Relaxed point defects in TeSe3 (P3121)

Each is one defect in a periodic cell, named by the atoms that it adds and removes. Nearby atoms may have rearranged, and its site needn't be the most stable one. Unless it was free, the lattice is the bulk crystal's, which may come from another functional.

One interstitial Se atom (Se37Te12, charge +1, atomic moments summing to 0.7 μB), relaxed in r2SCAN+rVV10:
49
Lattice="-8.7585 0 -5.1935 4.3792 7.585 -5.1935 4.3792 -7.585 -10.3871" pbc="T T T"
Te 1.155 -0.327 -19.381
Te -0.5 1.204 -17.604
Te -0.55 -0.837 -15.721
Se 3.831 -0.75 -15.579
Se -2.368 -4.467 -15.54
Se 3.262 -3.211 -13.884
Se -3.184 0.032 -13.913
Se 5.398 0.127 -13.923
Te 1.264 0.2 -13.88
Se -1.241 3.788 -13.9
Se -0.999 -3.555 -13.793
Se -0.62 -6.777 -12.167
Se 6.1 -2.979 -12.183
Se -2.646 -2.88 -12.188
Se 4.032 1.024 -12.16
Se -2.848 4.525 -12.188
Se 1.725 -2.473 -12.135
Se -4.689 0.803 -12.113
Te -0.669 1.14 -12.119
Se -2.655 -4.639 -10.473
Se 1.741 -4.256 -10.461
Se 4.085 -0.712 -10.467
Se 6.109 3.023 -10.455
Te -0.593 -1.071 -10.386
Se -4.662 -0.906 -10.436
Se 1.576 2.779 -10.424
Se -2.868 2.889 -10.354
Se -1.195 -3.906 -8.684
Se 3.159 -3.508 -8.74
Se -3.17 -0.15 -8.68
Se -5.616 3.635 -8.693
Se -1.409 3.817 -8.725
Te 1.244 -0.017 -8.591
Se 3.031 3.484 -8.592
Se -2.828 5.046 -7.116
Se -2.721 -3.082 -6.981
Se 1.698 -2.735 -6.943
Se 1.424 4.158 -6.941
Se -4.641 0.561 -6.849
Te -0.613 0.934 -6.75
Se -4.939 -1.342 -5.56
Se 1.542 2.531 -5.168
Te 3.447 6.019 -5.25
Se -2.625 3.465 -5.144
Te -0.524 -1.286 -5.016
Te 1.47 -0.231 -3.393
Se -3.381 -0.274 -3.178
Se -1.964 1.601 -3.234
Te -0.171 0.919 -1.336

One interstitial Se atom (Se37Te12, charge -1, atomic moments summing to 0.7 μB), relaxed in r2SCAN+rVV10:
49
Lattice="-8.7585 0 -5.1935 4.3792 7.585 -5.1935 4.3792 -7.585 -10.3871" pbc="T T T"
Te 1.36 0.491 -18.983
Se -2.447 -3.058 -17.452
Te -0.684 1.473 -17.259
Te -0.572 -0.875 -15.724
Se -2.789 -4.715 -15.577
Se 2.334 -3.264 -15.574
Se 4.312 -0.87 -15.408
Se -1.236 -3.969 -13.86
Se -3.31 -0.059 -13.887
Te 1.26 0.086 -13.852
Se -1.352 3.813 -13.926
Se 5.692 0.188 -13.716
Se 3.291 -4.13 -13.512
Se -2.673 -3.004 -12.196
Se -2.8 4.664 -12.157
Se 1.628 -3.055 -12.086
Se 4.064 0.958 -12.09
Te -0.646 1.115 -12.13
Se 1.497 4.36 -12.108
Se -0.228 -6.862 -11.948
Se -4.85 -1.04 -10.461
Se 4.036 -0.812 -10.485
Se -2.715 -4.684 -10.387
Se -2.817 2.905 -10.436
Se 5.901 3.13 -10.403
Te -0.702 -1.069 -10.342
Se 1.575 2.632 -10.278
Se 1.565 -4.491 -10.225
Te -4.689 6.38 -10.034
Se -3.376 -0.247 -8.66
Se -1.472 3.82 -8.738
Se -1.301 -3.898 -8.569
Se 3.039 -3.451 -8.633
Se -5.674 3.233 -8.63
Se 3.082 3.495 -8.579
Te 1.055 0.011 -8.492
Se -3.022 5.232 -7.576
Se 1.498 -2.528 -7.032
Se -5.031 0.34 -6.884
Se 3.968 0.711 -6.897
Te -1.257 1.168 -6.799
Se 1.705 4.4 -6.841
Se -3.417 2.458 -5.723
Te -0.923 -1.164 -5.215
Se 1.516 2.653 -5.153
Se -4.793 -1.206 -5.067
Te 0.986 -0.207 -3.46
Se -3.262 -0.296 -3.394
Te -0.759 0.895 -1.578

Te in place of one Se atom (Se35Te13, charge -2), relaxed in r2SCAN+rVV10:
48
Lattice="-8.7585 0 -5.1935 4.3792 7.585 -5.1935 4.3792 -7.585 -10.3871" pbc="T T T"
Te 1.207 -0.022 -19.108
Te -0.657 1.154 -17.369
Se -2.842 -4.69 -15.642
Te -0.654 -0.955 -15.551
Se 3.972 -0.848 -15.528
Se -1.354 -3.865 -13.895
Se -1.189 3.928 -13.861
Se 3.034 -3.68 -13.84
Se 5.501 0.011 -13.814
Te 1.241 0.096 -13.79
Se -2.973 0.128 -13.538
Se -2.843 -3.037 -12.184
Se 1.599 4.376 -12.194
Te -0.464 -6.558 -12.123
Se 1.438 -2.904 -12.139
Se 5.88 -2.937 -12.146
Se 4.068 0.869 -12.061
Te -0.752 1.18 -12.07
Se -2.543 4.924 -12.114
Se -4.627 0.876 -11.989
Se 1.433 2.503 -10.712
Se 3.799 -0.921 -10.565
Se -2.866 -4.765 -10.498
Se 1.569 -4.528 -10.374
Te -0.688 -1.131 -10.382
Se -4.648 -0.829 -10.317
Se 6.023 3.075 -10.33
Se -2.711 3.243 -10.338
Te 1.393 -0.101 -8.765
Se -1.303 -3.889 -8.704
Se 3.107 -3.635 -8.707
Se -3.096 0.026 -8.551
Se -5.733 3.758 -8.589
Se -1.156 3.899 -8.639
Se 3.325 3.821 -8.449
Se 1.599 4.487 -7.006
Se 1.637 -2.799 -6.93
Se -4.656 0.895 -6.909
Te -0.53 0.885 -6.893
Se -2.646 4.824 -6.945
Te 3.661 6.476 -5.253
Se -4.671 -0.822 -5.247
Se 1.592 2.876 -5.203
Se -2.747 3.128 -5.206
Te -0.623 -1.37 -5.086
Se -3.173 0.031 -3.535
Te 1.3 -0.045 -3.489
Te -0.638 1.069 -1.806

Te in place of one Se atom (Se35Te13, charge -4), relaxed in r2SCAN+rVV10:
48
Lattice="-8.7585 0 -5.1935 4.3792 7.585 -5.1935 4.3792 -7.585 -10.3871" pbc="T T T"
Te 1.462 -0.261 -19.049
Te -0.462 1.028 -17.422
Te -0.823 -1.388 -15.808
Se 4.097 -0.746 -15.514
Se -2.888 -5.128 -15.171
Se -3.223 0.037 -13.916
Te 1.192 0.07 -13.94
Se -1.255 3.917 -13.949
Se 3.288 -3.64 -13.813
Se 5.571 0.235 -13.842
Se -1.408 -3.962 -13.738
Se 6.299 -2.775 -12.23
Se 1.779 -2.705 -12.193
Te -0.696 1.114 -12.216
Se 1.477 4.466 -12.18
Se -2.787 4.732 -12.18
Se -2.856 -2.999 -12.092
Se 4.123 1.043 -12.133
Se -0.333 -6.621 -11.985
Se -4.894 -0.798 -10.554
Se 4.041 -0.715 -10.496
Se 1.458 2.678 -10.481
Se 6.037 3.108 -10.467
Se -2.89 -4.893 -10.366
Se 1.659 -4.341 -10.385
Te -0.771 -1.023 -10.366
Se -2.716 3.031 -10.377
Se 3.109 -3.537 -8.684
Se 3.035 3.579 -8.745
Se -1.194 3.966 -8.746
Se -1.415 -3.916 -8.649
Te 1.098 0.058 -8.624
Se -5.333 3.737 -8.47
Se -3.041 0.309 -8.318
Se -2.568 5.071 -7.108
Se 1.513 -2.742 -7.013
Se 4.055 0.903 -6.965
Se 1.592 4.289 -7.002
Se -4.712 1.102 -6.806
Te -0.841 1.306 -6.81
Se 1.427 2.421 -5.492
Te -0.701 -1.177 -5.205
Se -4.676 -0.819 -5.229
Se -2.567 2.987 -5.004
Te 3.763 5.941 -5.011
Te 1.37 -0.094 -3.553
Te -2.962 -0.096 -3.335
Te -0.469 0.781 -1.561

Se in place of one Te atom (Se37Te11, charge -2), relaxed in r2SCAN+rVV10:
48
Lattice="-8.7585 0 -5.1935 4.3792 7.585 -5.1935 4.3792 -7.585 -10.3871" pbc="T T T"
Se 0.918 -0.002 -19.004
Te -0.832 1.031 -17.338
Se 3.922 -0.845 -15.741
Se -2.795 -4.831 -15.646
Te -0.758 -1.146 -15.582
Se -1.277 -3.944 -13.89
Se 3.06 -3.665 -13.885
Te 1.282 -0.054 -13.914
Se -1.137 3.861 -13.836
Se 5.666 0.036 -13.691
Se -3.059 0.101 -13.695
Se -0.441 -6.717 -12.156
Se -2.767 -3.258 -12.172
Se 5.915 -3.154 -12.152
Se 1.556 -2.806 -12.121
Se -2.645 4.767 -12.147
Se -4.621 0.916 -12.046
Te -0.568 0.906 -12.043
Se 4.131 0.894 -12.037
Se -2.965 -5.128 -10.73
Se -4.662 -0.806 -10.368
Se 4.091 -0.778 -10.359
Se 1.654 2.854 -10.395
Se -2.728 3.117 -10.362
Se 6.104 3.199 -10.37
Se 1.587 -4.496 -10.34
Te -0.662 -1.406 -10.221
Se 3.183 -3.686 -8.703
Te 1.371 -0.054 -8.707
Se -5.714 3.657 -8.665
Se -3.202 0.026 -8.614
Se 3.127 3.691 -8.602
Se -1.308 3.981 -8.648
Se -1.055 -3.719 -8.445
Se -2.749 -3.064 -6.952
Se 1.882 -2.658 -6.952
Te -0.549 1.064 -6.996
Se 1.624 4.576 -6.967
Se -2.902 4.751 -6.951
Se -4.732 0.92 -6.921
Te -0.608 -1.089 -5.23
Se -4.827 -0.756 -5.232
Se 1.582 2.835 -5.238
Se -2.792 3.099 -5.213
Te 3.693 6.547 -5.154
Se -3.322 0.029 -3.498
Te 1.222 0.016 -3.463
Te -0.716 1.105 -1.748

Se in place of one Te atom (Se37Te11, charge -4), relaxed in r2SCAN+rVV10:
48
Lattice="-8.7585 0 -5.1935 4.3792 7.585 -5.1935 4.3792 -7.585 -10.3871" pbc="T T T"
Se 0.902 -0.111 -19.107
Te -0.783 0.868 -17.469
Se 3.97 -0.777 -15.791
Se 1.405 2.386 -15.827
Se -2.87 -4.97 -15.583
Te -0.85 -1.194 -15.608
Se 3.116 -3.581 -13.888
Te 1.158 0.029 -13.92
Se 5.599 -0.043 -13.854
Se -1.148 3.927 -13.874
Se -1.335 -3.969 -13.849
Se -3.164 0.23 -13.702
Se -2.74 4.903 -12.28
Se 1.627 -2.668 -12.172
Se -0.418 -6.552 -12.127
Se -2.796 -3.296 -12.121
Se 5.827 -3.225 -12.074
Se 4.179 0.947 -12.143
Te -0.623 1.043 -12.021
Se 1.708 -4.384 -10.396
Se -4.629 -0.787 -10.364
Se 4.039 -0.645 -10.392
Se 6.212 3.205 -10.438
Se 1.778 2.862 -10.326
Te -0.708 -1.346 -10.208
Se -2.669 3.003 -10.219
Se 3.278 -3.59 -8.732
Se -3.222 -0.055 -8.603
Te 1.278 0.016 -8.637
Se -5.919 3.531 -8.641
Se 3.301 3.576 -8.593
Se -1.245 3.866 -8.58
Se -1.021 -3.617 -8.48
Se 1.916 4.858 -7.148
Se -2.696 -3.035 -6.951
Se 1.923 -2.603 -7
Se -2.826 4.795 -6.956
Se -4.76 0.922 -6.909
Te -0.607 1.043 -6.822
Se 4.04 1.051 -6.849
Te 3.543 6.167 -5.382
Te -0.622 -1.301 -5.164
Se -2.792 3.194 -5.184
Se -4.758 -0.672 -5.148
Se 1.281 2.467 -4.944
Se -3.275 0.301 -3.47
Te 1.29 -0.269 -3.438
Te -0.582 1.003 -1.754
